Relaxed structures from a DFT study of the reaction O-Hf(NEtMe)3* + O3 → O-Hf(NEtMe)2(NMeCHMe-OOOH)* (oxidant's insertion; following O-H* + Hf(NEtMe)4 → O-Hf(NEtMe)3* + HNEtMe; the grafted Hf is bonded to one O and one OH of the surface) on α-cristobalite SiO2(101) with 4.9 single silanols per nm²

They can include metastable forms and reference structures, such as a clean host or a free molecule. Learned potentials proposed many of the starting structures, and made any amorphous part.

A slab (C9H39HfN3O67Si32), relaxed in r2SCAN+rVV10 with the first 40 atoms held:
151
Lattice="12.8567 0 0 -2.0524 12.6918 0 0 0 27.5" pbc="T T F"
H 7.08 2.814 6
H 3.353 5.987 6
H -0.375 9.16 6
H 8.755 12.333 6
H 1.73 0.184 6.474
H 10.859 3.357 6.474
H 7.132 6.53 6.474
H 3.405 9.703 6.474
O 5.86 1.102 7.332
O 2.133 4.275 7.332
O 11.262 7.448 7.332
O 7.535 10.621 7.332
Si 6.589 2.542 7.355
Si 2.862 5.715 7.355
Si -0.866 8.888 7.355
Si 8.264 12.061 7.355
Si 2.254 0.295 7.843
O 9.267 0.518 7.773
Si 11.383 3.467 7.843
O 5.539 3.691 7.773
Si 7.656 6.64 7.843
O 1.812 6.864 7.773
Si 3.929 9.813 7.843
O 10.941 10.037 7.773
O 0 2.816 7.898
O 9.129 5.989 7.898
O 5.402 9.162 7.898
O 1.675 12.335 7.898
Si 5.232 0.017 8.345
O 2.383 1.84 8.29
Si 1.505 3.19 8.345
O 11.512 5.013 8.29
Si 10.634 6.363 8.345
O 7.785 8.186 8.29
Si 6.907 9.536 8.345
O 4.058 11.358 8.29
O 7.806 2.577 8.414
O 4.078 5.75 8.414
O 0.351 8.923 8.414
O 9.481 12.096 8.414
Si 9.1 1.719 8.847
Si 5.381 4.894 8.847
Si 1.65 8.061 8.848
O 10.407 2.669 8.867
O 6.679 5.855 8.861
O 2.95 9.022 8.864
Si 10.781 11.24 8.86
O -0.772 12.192 8.862
O 5.225 0.649 9.828
O 1.535 3.803 9.838
O 10.666 7.009 9.822
O 6.925 10.201 9.818
O 8.846 1.147 10.337
O 5.227 4.315 10.342
O 1.472 7.427 10.323
O 10.604 10.695 10.374
O 9.245 5.319 11.237
O 5.45 8.537 11.19
Si 4.554 0.484 11.285
O 0.115 2.144 11.294
Si 0.899 3.561 11.301
Si 10.013 6.745 11.266
Si 6.258 9.934 11.254
O 1.706 11.766 11.334
O 3.61 1.73 11.626
O -0.138 4.773 11.607
O 8.977 7.938 11.607
O 5.233 11.125 11.643
Si 9.401 1.335 11.844
Si 1.946 7.676 11.85
Si 5.703 4.564 11.868
Si 11.068 10.888 11.92
O 10.86 0.682 11.963
O 7.167 3.934 12.147
O 3.425 7.088 12.137
O 2.054 9.258 12.13
O 5.852 6.143 12.192
O -0.321 10.264 12.168
O 9.531 2.89 12.252
Si 4.972 7.483 12.332
O 5.771 0.491 12.368
Si 12.36 1.119 12.401
O 2.035 3.621 12.445
Si 8.721 4.281 12.372
O 11.173 6.772 12.392
O 7.416 9.927 12.384
Si 1.239 10.628 12.393
O -1.698 12.434 12.365
Si -0.361 5.9 12.744
Si 8.744 9.071 12.739
Si 5.016 12.307 12.713
O 8.368 0.557 12.838
O 4.64 3.863 12.835
O 0.901 6.915 12.825
O 10.009 10.067 12.839
Si 3.397 2.805 12.851
O 12.305 1.845 13.835
O 8.966 4.953 13.841
O 5.226 8.176 13.793
O 1.597 11.113 13.882
H 9.884 4.935 14.148
H 6.149 8.162 14.086
O -0.705 5.196 14.174
O 8.386 8.353 14.163
O 4.626 11.644 14.187
O 3.287 2.131 14.27
H -0.38 4.297 14.309
H 8.741 7.468 14.301
H 6.219 1.68 14.405
H 4.93 10.74 14.356
H 0.128 1.741 14.543
H 2.673 8.361 14.639
H -0.603 10.07 14.897
H 2.189 2.226 14.995
H 4.248 1.483 15.435
C 6.25 1.664 15.491
Hf 2.517 11.542 15.532
O -0.491 12.539 15.609
O 1.324 2.135 15.668
C 2.468 8.146 15.689
H 10.72 10.504 15.676
H 7.135 1.121 15.825
H 6.317 2.698 15.828
H 2.4 7.063 15.797
H 1.496 8.576 15.945
C -1.082 10.292 15.85
N 5.013 1.027 16.005
H 4.521 8.223 16.309
N 3.706 10.149 16.377
O 1.756 1.09 16.463
H -1 9.413 16.493
C -0.394 11.473 16.522
C 3.571 8.716 16.558
H 5.78 10.338 16.81
N 1 11.221 16.857
H 4.841 11.813 17.016
H 3.461 3.029 17.114
C 4.802 10.721 17.135
C 4.792 1.366 17.444
H 5.144 3.522 17.36
H -0.94 11.751 17.438
H 3.372 8.496 17.62
C 4.376 2.811 17.665
H 4.01 0.705 17.818
H 5.717 1.135 17.982
H 0.644 9.614 18.208
H 4.707 10.518 18.212
C 1.126 10.601 18.163
H 2.175 10.462 18.422
H 4.181 2.972 18.727
H 0.662 11.223 18.942

A slab (C9H39HfN3O67Si32), relaxed in r2SCAN+rVV10 with the first 40 atoms held:
151
Lattice="12.8567 0 0 -2.0524 12.6918 0 0 0 27.5" pbc="T T F"
H 7.08 2.814 6
H 3.353 5.987 6
H -0.375 9.16 6
H 8.755 12.333 6
H 1.73 0.184 6.474
H 10.859 3.357 6.474
H 7.132 6.53 6.474
H 3.405 9.703 6.474
O 5.86 1.102 7.332
O 2.133 4.275 7.332
O 11.262 7.448 7.332
O 7.535 10.621 7.332
Si 6.589 2.542 7.355
Si 2.862 5.715 7.355
Si -0.866 8.888 7.355
Si 8.264 12.061 7.355
Si 2.254 0.295 7.843
O 9.267 0.518 7.773
Si 11.383 3.467 7.843
O 5.539 3.691 7.773
Si 7.656 6.64 7.843
O 1.812 6.864 7.773
Si 3.929 9.813 7.843
O 10.941 10.037 7.773
O 0 2.816 7.898
O 9.129 5.989 7.898
O 5.402 9.162 7.898
O 1.675 12.335 7.898
Si 5.232 0.017 8.345
O 2.383 1.84 8.29
Si 1.505 3.19 8.345
O 11.512 5.013 8.29
Si 10.634 6.363 8.345
O 7.785 8.186 8.29
Si 6.907 9.536 8.345
O 4.058 11.358 8.29
O 7.806 2.577 8.414
O 4.078 5.75 8.414
O 0.351 8.923 8.414
O 9.481 12.096 8.414
Si 9.098 1.72 8.834
O 10.408 2.668 8.866
Si 5.379 4.892 8.851
O 6.68 5.848 8.864
Si 1.651 8.069 8.856
O 2.957 9.016 8.863
Si 10.776 11.239 8.854
O -0.774 12.191 8.863
O 5.34 0.619 9.841
O 10.665 6.989 9.832
O 6.93 10.154 9.833
O 1.526 3.789 9.851
O 8.809 1.126 10.296
O 5.196 4.304 10.345
O 1.451 7.536 10.37
O 10.555 10.683 10.354
O 9.21 5.313 11.236
O 1.766 11.635 11.155
Si 4.627 0.34 11.254
O 0.068 2.136 11.284
Si 0.892 3.527 11.313
Si 10.006 6.723 11.276
O 5.517 8.488 11.301
Si 6.283 9.913 11.287
O 3.63 1.577 11.531
O 8.996 7.928 11.635
O 5.264 11.121 11.609
O -0.075 4.761 11.699
Si 9.37 1.305 11.792
O 10.816 0.602 11.864
Si 5.679 4.499 11.877
Si 1.941 7.741 11.902
Si 11.055 10.867 11.884
O -0.327 10.244 12.049
O 7.155 3.884 12.119
O 3.403 7.096 12.107
O 9.551 2.866 12.176
Si 12.288 1.068 12.329
Si 8.714 4.235 12.343
O 5.768 6.056 12.276
O 2.04 9.295 12.338
Si 1.199 10.681 12.349
O -1.704 12.423 12.321
O 11.159 6.698 12.41
Si 4.947 7.444 12.408
O 7.457 9.934 12.399
O 5.701 0.291 12.493
O 2.047 3.454 12.451
Si 3.413 2.626 12.744
O 8.324 0.596 12.788
O 4.649 3.683 12.825
Si -0.338 5.918 12.802
Si 8.767 9.065 12.769
Si 5.068 12.207 12.796
O 0.903 6.948 12.858
O 10.041 10.056 12.851
O 1.356 11.5 13.724
O 12.112 1.698 13.8
O 8.939 4.854 13.837
O 5.076 8.051 13.903
O 3.306 1.82 14.13
H 6.562 2.178 14.091
H 9.839 4.79 14.184
H 5.939 8.369 14.191
O 8.443 8.366 14.202
O 5.063 11.528 14.241
H -0.06 2.181 14.284
O -0.661 5.292 14.268
H 8.759 7.466 14.333
H 0.041 4.887 14.786
H 4.271 11.391 14.829
H 1.141 0.607 14.94
H 1.903 9.274 14.863
Hf 3.968 0.08 15.117
C 6.694 2.183 15.17
H 2.518 2.798 15.294
H 7.409 1.406 15.435
H 4.751 2.592 15.378
H 7.099 3.156 15.456
N 5.385 1.928 15.817
O 0.717 2.749 15.844
H 9.974 12.244 15.775
C 1.671 9.461 15.909
H -1.581 11.049 15.938
C 1.12 0.402 16.012
O 2.026 3.317 15.981
H 0.751 10.047 15.962
N 3.191 11.506 16.221
C 10.9 12.009 16.296
H 1.481 8.497 16.385
N 2.458 0.125 16.459
H 3.718 9.493 16.508
C 2.828 10.129 16.626
O 0.566 1.594 16.667
H 6.83 0.111 16.754
H 6 4.352 16.998
H 4.247 4.111 17.124
H 5.084 11.108 17.076
C 4.308 11.884 17.084
C 5.388 2.283 17.267
H 10.69 11.93 17.363
C 5.218 3.775 17.493
H 6.323 1.925 17.698
H 2.614 10.151 17.706
H 4.574 1.739 17.751
C 0.499 12.406 17.854
H 0.04 11.426 18.031
H 3.984 12.009 18.128
H 1.546 12.333 18.148
H 2.063 0.446 18.506
H 5.263 4.001 18.56

A slab (C9H39HfN3O67Si32), relaxed in r2SCAN+rVV10 with the first 40 atoms held:
151
Lattice="12.8567 0 0 -2.0524 12.6918 0 0 0 27.5" pbc="T T F"
H 7.08 2.814 6
H 3.353 5.987 6
H -0.375 9.16 6
H 8.755 12.333 6
H 1.73 0.184 6.474
H 10.859 3.357 6.474
H 7.132 6.53 6.474
H 3.405 9.703 6.474
O 5.86 1.102 7.332
O 2.133 4.275 7.332
O 11.262 7.448 7.332
O 7.535 10.621 7.332
Si 6.589 2.542 7.355
Si 2.862 5.715 7.355
Si -0.866 8.888 7.355
Si 8.264 12.061 7.355
Si 2.254 0.294 7.843
O 9.266 0.518 7.774
Si 11.383 3.467 7.843
O 5.539 3.691 7.774
Si 7.656 6.64 7.843
O 1.812 6.864 7.774
Si 3.929 9.813 7.843
O 10.942 10.037 7.774
O 0 2.816 7.898
O 9.129 5.989 7.898
O 5.402 9.162 7.898
O 1.675 12.335 7.898
Si 5.232 0.017 8.345
O 2.383 1.84 8.29
Si 1.505 3.19 8.345
O 11.512 5.013 8.29
Si 10.634 6.363 8.345
O 7.785 8.186 8.29
Si 6.907 9.536 8.345
O 4.058 11.358 8.29
O 7.806 2.577 8.414
O 4.078 5.75 8.414
O 0.351 8.923 8.414
O 9.48 12.096 8.414
Si 9.099 1.719 8.843
Si 1.652 8.065 8.849
O 10.408 2.667 8.869
Si 5.38 4.893 8.851
O 6.68 5.852 8.862
O 2.953 9.022 8.864
Si 10.78 11.238 8.857
O -0.774 12.192 8.864
O 5.259 0.674 9.814
O 1.521 3.793 9.843
O 10.677 6.988 9.834
O 6.915 10.191 9.825
O 8.833 1.129 10.322
O 1.479 7.473 10.341
O 5.219 4.323 10.351
O 10.591 10.666 10.357
Si 4.567 0.452 11.248
O 5.521 8.479 11.23
O 1.746 11.72 11.225
Si 0.918 3.566 11.325
O 9.274 5.289 11.254
Si 10.042 6.715 11.288
Si 6.289 9.899 11.275
O 0.131 2.153 11.367
O 3.593 1.668 11.605
O 9.004 7.906 11.634
O -0.093 4.787 11.657
O 5.236 11.061 11.691
Si 9.419 1.294 11.817
O 10.87 0.617 11.895
Si 5.718 4.518 11.879
Si 1.971 7.708 11.865
Si 11.091 10.856 11.89
O 7.192 3.896 12.112
O 3.441 7.091 12.125
O -0.289 10.24 12.097
O 9.561 2.845 12.233
O 2.099 9.282 12.199
O 5.839 6.085 12.269
Si 1.252 10.653 12.349
O -1.668 12.406 12.315
O 5.77 0.456 12.351
Si 12.349 1.067 12.394
O 2.091 3.619 12.432
Si 8.746 4.232 12.366
O 11.187 6.73 12.429
Si 4.989 7.449 12.37
O 7.465 9.921 12.383
Si 5.026 12.286 12.71
O 8.384 0.525 12.815
Si 3.409 2.738 12.834
O 4.693 3.748 12.843
Si -0.315 5.915 12.798
O 0.928 6.952 12.839
Si 8.782 9.054 12.752
O 10.06 10.036 12.84
O 5.201 8.15 13.834
O 1.545 11.298 13.792
O 12.208 1.629 13.886
O 8.966 4.863 13.856
H 6.389 1.943 14.161
O 3.235 2.039 14.244
H 9.868 4.8 14.2
H 6.115 8.136 14.153
O 8.412 8.364 14.186
O 4.616 11.708 14.215
H 0.057 2.159 14.337
O -0.601 5.257 14.252
H 8.823 7.513 14.374
H 4.863 10.796 14.42
H 0.033 4.624 14.627
H 2.291 8.646 14.726
H 2.074 2.603 14.896
H 1.82 0.365 15.081
C 6.501 1.939 15.243
O 1.143 3.013 15.211
H 4.47 1.862 15.376
Hf 2.448 11.982 15.376
H 7.367 1.336 15.517
H 6.673 2.971 15.555
C 1.956 8.579 15.762
N 5.274 1.395 15.866
H 1.02 9.136 15.856
H 12.455 0.216 16.035
H 1.75 7.531 15.979
H -1.745 11.29 16.037
C 1.732 0.18 16.156
N 3.311 10.521 16.439
O 0.864 2.39 16.526
C -1.676 12.288 16.476
H 3.942 8.534 16.575
N 0.824 12.147 16.608
C 3.02 9.121 16.693
O 1.91 1.502 16.822
H 5.415 3.907 17.049
H 3.742 3.323 17.131
H 5.335 10.492 17.077
H 4.594 12.088 17.051
C 5.205 1.756 17.312
C 4.394 11.029 17.263
C 4.749 3.189 17.528
H -1.841 12.22 17.551
H 6.197 1.587 17.742
H 2.707 9.001 17.743
H 4.505 1.078 17.802
H 0.011 10.784 18.025
C 0.71 11.626 17.967
H 4.168 10.949 18.336
H 1.683 11.268 18.302
H 4.726 3.415 18.595
H 0.371 12.396 18.668
